Relaxed point defects in Zr3C2 (R-3m)

Each is one defect in a periodic cell, named by the atoms that it adds and removes. Nearby atoms may have rearranged, and its site needn't be the most stable one. Unless it was free, the lattice is the bulk crystal's, which may come from another functional.

One interstitial H atom (C14HZr21, net moment 0.4 μB), relaxed in r2SCAN with the lattice free:
36
Lattice="-8.3518 -2.8932 0 15.0333 -2.8932 0 25.0555 -4.8219 8.1474" pbc="T T T"
C -0.009 -3.85 1.399
C 3.343 -3.853 1.403
C 6.696 -3.851 1.399
C 10.021 -3.86 1.403
C 13.37 -3.859 1.403
C 16.706 -3.857 1.398
C 5.014 -0.977 1.399
Zr 5.005 -4.828 2.598
Zr 8.349 -4.823 2.588
Zr 11.695 -4.811 2.598
Zr 15.04 -4.826 2.588
Zr 18.378 -4.816 2.588
Zr 21.717 -4.822 2.586
Zr 10.035 -1.933 2.598
H 11.695 -2.893 3.467
Zr 21.714 -8.677 5.54
Zr 10.029 -5.784 5.54
Zr 13.365 -5.784 5.541
Zr 16.706 -5.791 5.54
Zr 20.046 -5.788 5.541
Zr 23.39 -5.786 5.541
Zr 26.729 -5.786 5.523
C 15.034 -6.75 6.729
C 25.057 -6.75 6.73
C 28.399 -6.752 6.73
C 31.74 -6.75 6.723
C 35.081 -6.752 6.729
C 18.378 -6.75 6.73
C 21.719 -6.749 6.729
Zr 16.708 -7.714 8.136
Zr 20.047 -7.717 8.136
Zr 23.386 -7.714 8.141
Zr 26.727 -7.714 8.136
Zr 30.069 -7.717 8.141
Zr 33.412 -7.714 8.141
Zr 36.751 -7.715 8.133

One C vacancy (C23Zr36, net moment 3.7 μB), relaxed in r2SCAN:
59
Lattice="5.0058 -8.6703 0 -3.3372 15.4139 8.152 -16.6861 25.0476 16.304" pbc="T T T"
Zr -1.675 2.902 5.533
Zr 1.663 2.903 5.543
Zr -3.33 5.769 5.533
Zr 0.01 5.786 5.542
Zr -1.66 8.659 5.543
Zr -5.006 8.67 5.557
C -1.669 4.817 6.737
C 1.671 4.817 6.743
C 0.001 7.709 6.743
C -3.345 7.71 6.753
C -5.007 10.589 6.753
C -1.675 10.593 6.753
Zr -3.334 3.855 8.145
Zr 1.666 6.742 8.148
Zr -3.283 9.665 8.117
Zr -1.683 6.746 8.153
Zr -5.011 12.51 8.153
C -1.674 8.672 9.575
C -6.672 11.548 9.568
C -3.339 11.555 9.575
C -5.01 14.448 9.564
C -8.352 14.459 9.568
Zr -5.006 10.645 10.823
Zr -1.667 10.598 10.757
Zr -6.681 13.483 10.756
Zr -3.34 13.488 10.752
Zr -8.302 16.353 10.823
Zr -5.007 16.375 10.752
Zr -10.013 15.425 13.691
Zr -6.686 15.411 13.681
Zr -11.671 18.297 13.691
Zr -8.334 18.309 13.693
Zr -13.356 21.19 13.705
Zr -10.02 21.186 13.681
C -10.014 17.339 14.896
C -6.668 17.334 14.907
C -11.676 20.231 14.889
C -8.346 20.24 14.907
C -13.346 23.124 14.889
C -10.003 23.126 14.902
Zr -13.346 19.266 16.303
Zr -10.011 19.267 16.296
Zr -8.342 22.097 16.265
Zr -15.017 22.161 16.303
Zr -11.665 22.166 16.303
Zr -13.348 25.048 16.296
Zr -10.064 25.079 16.265
C -13.339 21.2 17.716
C -10.004 21.199 17.719
C -15.02 24.087 17.714
C -11.672 24.088 17.719
C -16.685 26.971 17.714
C -13.353 26.972 17.71
Zr -13.343 23.124 18.902
Zr -15.017 26.012 18.897
Zr -11.682 26.013 18.898
Zr -16.68 28.904 18.902
Zr -13.348 28.899 18.898
Zr -10.062 23.092 18.986

One interstitial He atom (C20HeZr30, net moment 2.1 μB), relaxed in r2SCAN with the lattice free:
51
Lattice="-8.3563 2.896 0.003 -3.3397 1.9301 -8.155 0.0006 -11.5824 -0.0006" pbc="T T T"
C -6.677 -7.733 -6.756
C -3.314 -7.704 -6.791
C -8.349 -4.826 -6.784
C -5.005 -4.83 -6.787
C -6.68 -1.964 -6.789
C -10.02 -1.931 -6.783
C -3.341 -1.942 -6.77
C -8.344 0.964 -6.753
C -10.043 3.874 -6.771
C -5.023 0.967 -6.748
Zr -4.945 -8.647 -5.604
Zr -10.016 -5.782 -5.589
Zr -6.677 -5.792 -5.589
Zr -3.332 -5.784 -5.597
Zr -8.353 -2.906 -5.594
Zr -5.006 -2.911 -5.592
Zr -6.684 -0.081 -5.603
Zr -10.022 -0.008 -5.583
Zr -3.346 -0.006 -5.569
Zr -8.412 2.93 -5.602
He -6.68 1.929 -4.678
Zr -3.354 -9.665 -2.639
Zr -8.356 -6.774 -2.635
Zr -5.014 -6.768 -2.638
Zr -1.675 -6.754 -2.641
Zr -6.69 -3.862 -2.636
Zr -3.34 -3.857 -2.636
Zr -8.344 -0.962 -2.635
Zr -5.012 -0.956 -2.634
Zr -1.668 -0.957 -2.635
Zr -6.682 1.922 -2.575
C -8.359 -4.829 -1.453
C -5.012 -4.825 -1.456
C -1.67 -4.825 -1.452
C -1.672 -10.619 -1.442
C -6.683 -7.724 -1.428
C -3.34 -7.731 -1.45
C -6.679 -1.93 -1.441
C -3.341 -1.933 -1.442
C -8.359 0.96 -1.42
C -5.011 0.959 -1.417
Zr -5.009 -8.685 -0.03
Zr -1.67 -8.683 -0.044
Zr -6.683 -5.791 -0.039
Zr -3.34 -5.795 -0.04
Zr -8.354 -2.895 -0.038
Zr -5.017 -2.9 -0.042
Zr -1.665 -2.903 -0.037
Zr -6.69 -0.009 -0.023
Zr -3.341 -0.004 -0.022
Zr -8.354 2.891 -0.023

One interstitial Mg atom (C26MgZr39), relaxed in r2SCAN with the lattice free:
66
Lattice="-5.0367 -4.8466 8.2082 -6.7156 1.9386 -8.2082 1.6789 -6.7852 -8.2082" pbc="T T T"
Mg -6.713 -5.826 -12.32
Zr -4.903 -4.786 -10.745
C -6.713 -5.826 -9.723
C -3.312 -5.842 -9.606
C -5.028 -2.88 -9.617
Zr -8.392 -6.79 -8.224
Zr -5.039 -6.797 -8.224
Zr -1.672 -6.793 -8.207
Zr -6.709 -3.89 -8.224
Zr -3.335 -3.87 -8.196
Zr -5.009 -0.989 -8.236
Zr -6.714 1.924 -8.207
C -6.721 -7.761 -6.812
C -10.036 -7.735 -6.826
C -3.399 -7.749 -6.826
C -8.386 -4.851 -6.812
C -5.033 -4.865 -6.812
C -1.706 -4.832 -6.815
C -6.705 -1.994 -6.826
C -3.354 -1.949 -6.802
C -4.999 0.973 -6.815
C 0.002 -7.765 -6.709
Zr 0.007 -5.677 -5.687
Zr -6.587 -0.088 -5.687
Zr -8.398 -8.733 -5.613
Zr -5.059 -8.732 -5.62
Zr -10.057 -5.806 -5.62
Zr -6.713 -5.826 -5.627
Zr -3.353 -5.832 -5.613
Zr -8.388 -2.913 -5.613
Zr -5.024 -2.94 -5.62
Zr -1.678 -2.898 -5.609
Zr -3.338 -0.019 -5.609
Zr -6.689 -9.705 -2.603
Zr -3.349 -9.704 -2.611
Zr -8.376 -6.785 -2.614
Zr -5.052 -6.786 -2.614
Zr -10.085 -3.907 -2.603
Zr -6.712 -3.907 -2.614
Zr -3.366 -3.865 -2.603
Zr -0.002 -3.892 -2.611
Zr -5.037 -0.974 -2.611
Zr -1.677 -0.979 -2.596
Zr -1.803 -6.717 -2.537
Zr -8.397 -1.128 -2.537
C -5.027 -10.676 -1.412
C -6.712 -7.763 -1.422
C -3.391 -7.778 -1.409
C -8.392 -4.859 -1.422
C -5.037 -4.856 -1.422
C -1.685 -4.811 -1.398
C -10.106 -1.978 -1.398
C -6.684 -1.973 -1.409
C -0.004 -1.954 -1.412
C -3.357 -1.94 -1.412
Zr -5.039 -8.707 -0.028
Zr -6.713 -5.826 -0.008
Zr -3.381 -5.816 0.012
Zr -8.388 -2.945 0.012
Zr -5.056 -2.935 -0.028
Zr -1.681 -2.915 0.001
C -5.035 -6.793 1.406
C -6.715 -3.889 1.406
C -3.362 -3.925 1.393
Zr -3.487 -2.019 2.521
Zr -5.051 -4.867 2.599

One interstitial Be atom (BeC26Zr39), relaxed in r2SCAN with the lattice free:
66
Lattice="-5.023 -4.8334 8.156 -6.6974 1.9334 -8.156 1.6744 -6.7668 -8.156" pbc="T T T"
Be -6.695 -5.8 -12.251
Zr -4.959 -4.798 -10.762
C -6.695 -5.8 -9.645
C -3.324 -5.815 -9.574
C -5.024 -2.872 -9.581
Zr -8.371 -6.765 -8.19
Zr -5.022 -6.769 -8.19
Zr -1.671 -6.765 -8.155
Zr -6.693 -3.867 -8.19
Zr -3.341 -3.857 -8.169
Zr -5.01 -0.967 -8.176
Zr -6.694 1.932 -8.155
C -10.02 -7.721 -6.771
C -6.695 -7.73 -6.779
C -3.37 -7.719 -6.771
C -8.367 -4.836 -6.779
C -5.025 -4.835 -6.779
C -1.698 -4.822 -6.764
C -6.697 -1.961 -6.771
C -3.349 -1.931 -6.761
C -4.998 0.983 -6.764
C 0.002 -7.734 -6.7
Zr -8.362 -8.692 -5.581
Zr -5.029 -8.694 -5.579
Zr -1.734 -8.735 -5.584
Zr -10.034 -5.796 -5.579
Zr -6.695 -5.8 -5.594
Zr -3.358 -5.797 -5.581
Zr 0.002 -5.729 -5.584
Zr -8.367 -2.911 -5.581
Zr -5.023 -2.91 -5.579
Zr -1.679 -2.893 -5.57
Zr -6.634 -0.036 -5.584
Zr -3.337 0.002 -5.57
Zr -6.687 -9.674 -2.61
Zr -3.355 -9.675 -2.608
Zr -8.367 -6.758 -2.619
Zr -5.031 -6.769 -2.619
Zr -1.734 -6.731 -2.606
Zr -10.054 -3.87 -2.61
Zr -6.689 -3.874 -2.619
Zr -3.345 -3.856 -2.61
Zr -0.001 -3.856 -2.608
Zr -8.37 -1.038 -2.606
Zr -5.01 -0.97 -2.608
Zr -1.672 -0.967 -2.595
C -5.022 -10.637 -1.41
C -6.699 -7.734 -1.428
C -3.37 -7.75 -1.425
C -8.369 -4.83 -1.428
C -5.019 -4.836 -1.428
C -1.671 -4.806 -1.418
C -10.069 -1.946 -1.418
C -6.67 -1.945 -1.425
C -3.343 -1.932 -1.41
C -0.001 -1.931 -1.41
Zr -5.027 -8.691 -0.02
Zr -6.695 -5.8 -0.016
Zr -3.358 -5.8 -0.013
Zr -8.364 -2.91 -0.013
Zr -5.027 -2.91 -0.02
Zr -1.675 -2.9 0.001
C -5.022 -6.77 1.395
C -6.692 -3.866 1.395
C -3.344 -3.895 1.392
Zr -5.024 -4.843 2.586

One interstitial Cu atom (C26CuZr39), relaxed in r2SCAN with the lattice free:
66
Lattice="-5.0252 -4.8356 8.205 -6.7003 1.9342 -8.205 1.6751 -6.7698 -8.205" pbc="T T T"
Cu -6.699 -5.805 -12.311
Zr -4.951 -4.795 -10.763
C -6.699 -5.805 -9.616
C -3.324 -5.819 -9.612
C -5.026 -2.874 -9.614
Zr -8.373 -6.768 -8.209
Zr -5.028 -6.773 -8.209
Zr -1.67 -6.771 -8.208
Zr -6.697 -3.873 -8.209
Zr -3.339 -3.859 -8.196
Zr -5.009 -0.972 -8.22
C -10.025 -7.725 -6.804
C -6.703 -7.738 -6.795
C -3.374 -7.725 -6.804
C 0.001 -7.739 -6.801
C -8.371 -4.835 -6.795
C -5.023 -4.842 -6.795
C -1.7 -4.825 -6.802
C -6.699 -1.965 -6.804
C -3.351 -1.934 -6.792
C -4.999 0.981 -6.802
Zr 0.001 -5.721 -5.654
Zr -6.626 -0.044 -5.654
Zr -8.371 -8.702 -5.605
Zr -5.033 -8.703 -5.605
Zr -10.042 -5.799 -5.605
Zr -6.699 -5.805 -5.607
Zr -3.354 -5.804 -5.605
Zr -8.372 -2.908 -5.605
Zr -5.022 -2.913 -5.605
Zr -1.679 -2.895 -5.601
Zr -3.339 -0.002 -5.601
Zr -6.69 -9.677 -2.606
Zr -3.352 -9.677 -2.607
Zr -8.369 -6.763 -2.611
Zr -5.034 -6.772 -2.611
Zr -1.747 -6.73 -2.558
Zr -10.057 -3.877 -2.606
Zr -6.694 -3.879 -2.611
Zr -3.35 -3.861 -2.606
Zr -0.001 -3.866 -2.607
Zr -8.374 -1.053 -2.557
Zr -5.019 -0.97 -2.607
Zr -1.674 -0.969 -2.605
C -5.02 -10.642 -1.416
C -3.373 -7.755 -1.409
C -6.702 -7.739 -1.42
C -8.373 -4.835 -1.42
C -5.022 -4.84 -1.42
C -1.674 -4.809 -1.407
C -10.074 -1.951 -1.407
C -6.673 -1.949 -1.409
C -3.35 -1.932 -1.416
C -0.002 -1.939 -1.416
Zr -5.029 -8.692 -0.015
Zr -6.699 -5.805 -0.003
Zr -3.364 -5.802 0.009
Zr -8.369 -2.918 0.009
Zr -5.034 -2.915 -0.015
Zr -1.676 -2.901 -0.003
Zr 0 -0.006 -0.003
C -5.025 -6.774 1.413
C -6.696 -3.87 1.413
C -3.347 -3.9 1.403
Zr -5.029 -4.847 2.604
Zr -3.422 -1.979 2.551

One interstitial N atom (C26NZr39), relaxed in r2SCAN with the lattice free:
66
Lattice="-4.9973 -4.8087 8.1515 -6.6631 1.9235 -8.1515 1.6658 -6.7321 -8.1515" pbc="T T T"
N -6.661 -5.77 -12.244
Zr -6.657 -7.618 -10.804
Zr -5.063 -4.843 -10.804
C -3.337 -5.774 -9.586
C -5.001 -2.884 -9.58
C -6.661 -5.77 -9.463
Zr -8.326 -6.734 -8.166
Zr -4.994 -6.731 -8.166
Zr -1.665 -6.734 -8.17
Zr -3.343 -3.852 -8.179
Zr -6.663 -3.846 -8.166
Zr -5.006 -0.953 -8.157
C 0.002 -7.694 -6.873
C -1.668 -4.813 -6.756
C -3.332 -1.919 -6.755
C -4.997 0.967 -6.756
C -9.994 -7.702 -6.75
C -6.655 -7.695 -6.745
C -3.322 -7.69 -6.75
C -8.331 -4.813 -6.745
C -4.997 -4.803 -6.745
C -6.668 -1.919 -6.75
Zr -8.327 -8.656 -5.57
Zr -4.981 -8.652 -5.562
Zr -9.997 -5.785 -5.562
Zr -6.661 -5.77 -5.551
Zr -3.329 -5.77 -5.57
Zr -8.328 -2.885 -5.57
Zr -5.006 -2.874 -5.562
Zr -1.669 -2.896 -5.569
Zr -3.336 0.01 -5.569
Zr -1.596 -8.621 -5.532
Zr -0.002 -5.846 -5.532
Zr -6.725 0.041 -5.532
Zr -1.6 -6.773 -2.653
Zr -6.676 -9.621 -2.622
Zr -3.33 -9.617 -2.614
Zr -8.339 -6.733 -2.615
Zr -4.989 -6.742 -2.615
Zr -3.319 -3.858 -2.622
Zr -9.989 -3.832 -2.622
Zr -6.656 -3.837 -2.615
Zr 0.003 -3.847 -2.614
Zr -4.996 -0.962 -2.614
Zr -1.664 -0.962 -2.633
C -5.001 -10.578 -1.439
C -6.666 -7.694 -1.43
C -3.328 -7.699 -1.429
C -8.325 -4.804 -1.43
C -4.993 -4.813 -1.43
C -1.657 -4.814 -1.435
C -9.992 -1.915 -1.435
C -6.657 -1.919 -1.429
C -3.328 -1.929 -1.439
C 0.006 -1.919 -1.439
Zr -4.998 -8.67 -0.006
Zr -6.661 -5.77 -0.016
Zr -3.319 -5.78 -0.027
Zr -8.324 -2.871 -0.027
Zr -4.982 -2.88 -0.006
Zr -1.662 -2.886 -0.019
C -4.998 -6.737 1.397
C -6.656 -3.847 1.397
C -3.324 -3.848 1.396
Zr -4.984 -4.808 2.582
Zr -4.996 -4.807 8.133

One interstitial F atom (C26FZr39), relaxed in r2SCAN with the lattice free:
66
Lattice="-5.0069 -4.8179 8.1529 -6.6759 1.9272 -8.1529 1.669 -6.7451 -8.1529" pbc="T T T"
F -6.688 -5.79 -12.228
Zr -5.021 -4.827 -10.733
C -3.354 -5.785 -9.56
C -5.021 -2.906 -9.563
C -6.688 -5.79 -9.505
Zr -1.68 -6.755 -8.168
Zr -5.017 -0.976 -8.155
Zr -8.356 -6.753 -8.136
Zr -5.02 -6.753 -8.136
Zr -6.688 -3.864 -8.136
Zr -3.346 -3.864 -8.148
C -0.012 -7.718 -6.799
C -10.033 -7.718 -6.744
C -6.69 -7.72 -6.727
C -3.347 -7.723 -6.744
C -8.358 -4.824 -6.727
C -5.016 -4.827 -6.727
C -1.676 -4.831 -6.741
C -6.685 -1.93 -6.744
C -3.347 -1.94 -6.734
C -5.026 0.953 -6.741
Zr -1.679 -8.681 -5.57
Zr -0.013 -5.792 -5.57
Zr -6.69 -0.007 -5.57
Zr -8.37 -8.68 -5.546
Zr -5.018 -8.679 -5.543
Zr -10.025 -5.793 -5.543
Zr -6.688 -5.79 -5.519
Zr -3.344 -5.802 -5.546
Zr -8.35 -2.889 -5.546
Zr -5.022 -2.899 -5.543
Zr -1.677 -2.906 -5.547
Zr -3.358 -0.01 -5.547
Zr -6.69 -9.647 -2.608
Zr -3.337 -9.645 -2.605
Zr -8.36 -6.761 -2.604
Zr -5.011 -6.753 -2.604
Zr -1.68 -6.755 -2.58
Zr -10.027 -3.861 -2.608
Zr -6.693 -3.857 -2.604
Zr -3.347 -3.863 -2.608
Zr -0.019 -3.874 -2.605
Zr -8.357 -0.97 -2.58
Zr -5.025 -0.961 -2.605
Zr -1.681 -0.972 -2.632
C -5.017 -10.606 -1.424
C -6.683 -7.717 -1.417
C -3.344 -7.715 -1.41
C -8.359 -4.831 -1.417
C -5.022 -4.823 -1.417
C -1.684 -4.833 -1.407
C -10.02 -1.936 -1.407
C -6.693 -1.932 -1.41
C -3.353 -1.935 -1.424
C -0.011 -1.939 -1.424
Zr -5.017 -8.678 -0.003
Zr -6.688 -5.79 0.001
Zr -3.352 -5.787 0.005
Zr -8.36 -2.903 0.005
Zr -5.023 -2.899 -0.003
Zr -1.681 -2.899 -0.015
Zr -0.013 -0.009 -0.015
C -5.017 -6.75 1.419
C -6.693 -3.864 1.419
C -3.349 -3.857 1.412
Zr -5.016 -4.82 2.606

One interstitial P atom (C26PZr39), relaxed in r2SCAN with the lattice free:
66
Lattice="-5.812 -5.2945 9.1915 -5.8536 2.4314 -7.8228 2.5119 -6.2897 -8.1612" pbc="T T T"
Zr -1.085 -4.491 -10.488
Zr -4.409 -4.468 -10.094
C 0.702 -5.395 -9.447
C -2.611 -5.372 -9.054
C -4.295 -2.438 -9.09
C -5.971 -5.368 -8.713
Zr -0.808 -6.264 -7.806
Zr -2.479 -3.358 -7.797
Zr -4.152 -0.458 -7.82
Zr -5.823 -3.359 -7.466
Zr -4.149 -6.255 -7.429
Zr -7.493 -6.261 -7.111
Zr -9.146 -9.143 -6.79
C 1.001 -7.152 -6.557
C -0.669 -4.255 -6.504
C -2.347 -1.348 -6.508
C -2.367 -7.128 -6.174
C -4.011 -4.237 -6.157
C -5.675 -1.351 -6.218
C -5.669 -7.14 -5.815
C -7.35 -4.281 -5.842
C -9.008 -7.137 -5.483
Zr 1.118 -5.164 -5.464
Zr -0.554 -2.251 -5.455
Zr -0.555 -8.054 -5.175
Zr -5.566 0.66 -5.181
Zr -2.219 -5.141 -5.108
Zr -3.895 -2.237 -5.123
Zr -3.873 -8.04 -4.765
Zr -5.561 -5.138 -4.765
Zr -7.236 -2.251 -4.837
Zr -7.212 -8.035 -4.426
Zr -8.894 -5.135 -4.431
P -7.079 -0.215 -3.385
Zr -0.231 -4.012 -2.343
Zr -1.919 -1.111 -2.344
Zr -1.897 -6.913 -1.986
Zr -3.573 -4.009 -2
Zr -5.238 -1.096 -1.934
Zr -3.566 -9.802 -1.65
Zr -5.238 -6.899 -1.653
Zr -6.91 -3.987 -1.645
Zr -8.591 -1.09 -1.589
Zr -8.564 -6.878 -1.309
Zr -10.246 -3.979 -1.313
C -0.123 -2.01 -1.293
C -1.781 -4.913 -0.951
C -3.425 -2.022 -0.935
C -3.445 -7.802 -0.6
C -5.123 -4.896 -0.605
C -6.793 -1.999 -0.552
C -6.779 -7.787 -0.251
C -8.45 -4.876 -0.257
C -10.168 -2 -0.237
Zr -1.643 -2.895 0.321
Zr -3.313 -5.792 0.688
Zr -4.984 -2.886 0.698
Zr -4.965 -8.672 1.042
Zr -6.639 -5.773 1.041
Zr -8.312 -2.87 1.05
C -3.181 -3.778 1.945
C -4.825 -6.658 2.334
C -6.494 -3.755 2.339
C -9.801 -3.723 2.658
Zr -4.707 -4.659 3.38
Zr -8.038 -4.643 3.733

One interstitial B atom (BC26Zr39), relaxed in r2SCAN with the lattice free:
66
Lattice="-5.0197 -3.8373 7.7567 -6.6977 0.9592 -8.1011 1.672 -7.6783 -9.1245" pbc="T T T"
Zr -6.732 -8.295 -11.831
Zr -5.025 -5.442 -11.476
C -8.367 -9.434 -10.744
C -6.685 -6.536 -10.402
C -3.355 -6.542 -10.437
C -5.026 -3.66 -10.091
Zr -1.679 -7.666 -9.157
Zr -8.364 -7.664 -9.126
Zr -5.022 -7.665 -9.141
Zr -6.703 -4.78 -8.799
Zr -3.351 -4.788 -8.798
Zr -5.022 -1.908 -8.458
C -10.024 -8.78 -7.85
C -3.359 -8.795 -7.881
C -6.689 -8.789 -7.846
C -8.369 -5.911 -7.506
C -5.042 -5.898 -7.508
C -1.677 -5.897 -7.539
C -6.702 -3.028 -7.166
C -3.348 -3.035 -7.17
Zr -8.372 -9.888 -6.794
Zr -5.018 -9.889 -6.806
C -5.024 -0.154 -6.821
Zr -10.043 -7.018 -6.453
Zr -6.69 -7.004 -6.451
Zr -3.311 -7.035 -6.451
Zr -0.041 -7.033 -6.45
Zr -8.377 -4.128 -6.112
Zr -5.025 -4.132 -6.115
Zr -1.675 -4.134 -6.126
Zr -3.347 -1.254 -5.773
Zr -6.702 -1.247 -5.783
B -1.673 -8.145 -5.091
Zr -6.691 -9.28 -3.732
Zr -3.305 -9.256 -3.731
Zr -8.369 -6.398 -3.385
Zr -5.014 -6.406 -3.375
Zr -1.67 -6.442 -3.4
Zr -10.04 -3.518 -3.032
Zr -6.691 -3.52 -3.043
Zr -3.339 -3.524 -3.046
Zr -0.004 -3.519 -3.043
C -5.039 -10.387 -2.676
Zr -5.026 -0.648 -2.706
Zr -1.673 -0.634 -2.705
C -6.692 -7.498 -2.336
C -3.356 -7.494 -2.301
C -8.367 -4.617 -1.988
C -5.014 -4.625 -1.992
C -1.671 -4.596 -1.985
C -3.347 -1.741 -1.652
C -6.674 -1.754 -1.65
C 0.002 -1.733 -1.65
Zr -3.349 -11.496 -1.382
Zr -5.017 -8.631 -1.042
Zr -3.342 -5.75 -0.7
Zr -6.694 -5.744 -0.7
Zr -8.364 -2.864 -0.359
Zr -5.013 -2.872 -0.358
Zr -1.676 -2.861 -0.357
C -5.02 -6.879 0.593
C -6.69 -3.993 0.933
C -3.347 -4.015 0.928
C -1.662 -1.117 1.244
Zr -5.013 -5.093 1.986
Zr -3.347 -2.169 2.343
